Relaxed surfaces of La2O3 (Pbcn)

Miller indices refer to the conventional cell with roughly a = 8.9 Å, b = 6.2 Å, c = 6.3 Å. A slab's termination, or an adsorbate's site, needn't be the most stable one. Unless it was free, the lattice is the bulk crystal's, which may come from another functional.

A (111) slab (24 La and 36 O atoms), relaxed in r2SCAN:
60
Lattice="8.7946 0 0 4.3561 9.9464 0 0 0 27.9923" pbc="T T F"
O 7.924 0.311 8.205
La 1.021 1.69 8.819
La 6.038 1.611 8.882
O 10.051 7.61 9.028
O 3.704 0.883 9.306
O 7.986 2.898 9.339
O 2.144 3.601 9.505
O 7.528 6.148 9.729
La 12.041 8.497 9.668
La 8.01 8.458 9.807
La 9.778 5.495 10.172
La 5.512 5.625 10.515
O 5.608 8.237 10.483
O 5.47 3.201 10.638
O 6.609 0.351 10.756
O 3.214 6.329 10.998
O 0.958 1.406 11.133
La 3.283 2.53 11.292
La 7.744 2.632 11.659
O 8.98 7.716 11.839
O 8.983 4.505 12.346
La 5.626 9.489 12.552
O 3.5 0.602 12.709
O 5.724 5.659 12.807
La 10.052 9.579 12.808
O 3.211 3.883 13.37
La 3.336 6.397 13.383
La 7.944 6.41 13.491
O 12.334 8.809 13.474
O 6.562 1.847 13.579
O 6.754 8.327 14.413
O 0.982 1.364 14.518
La 5.371 3.764 14.501
La 9.979 3.777 14.609
O 10.104 6.291 14.623
La 3.263 0.594 15.184
O 7.591 4.515 15.185
O 9.816 9.572 15.283
La 7.689 0.684 15.44
O 4.332 5.669 15.647
O 4.336 2.458 16.153
La 5.571 7.541 16.334
La 10.032 7.644 16.7
O 12.357 8.767 16.86
O 10.102 3.844 16.994
O 6.707 9.823 17.236
O 7.845 6.973 17.354
O 7.707 1.936 17.51
La 7.804 4.548 17.478
La 3.538 4.678 17.821
La 5.305 1.715 18.185
La 1.274 1.677 18.324
O 5.787 4.026 18.263
O 11.172 6.572 18.487
O 5.33 7.275 18.653
O 9.612 9.29 18.687
O 3.265 2.563 18.964
La 7.277 8.563 19.11
La 12.294 8.483 19.174
O 5.391 9.863 19.787
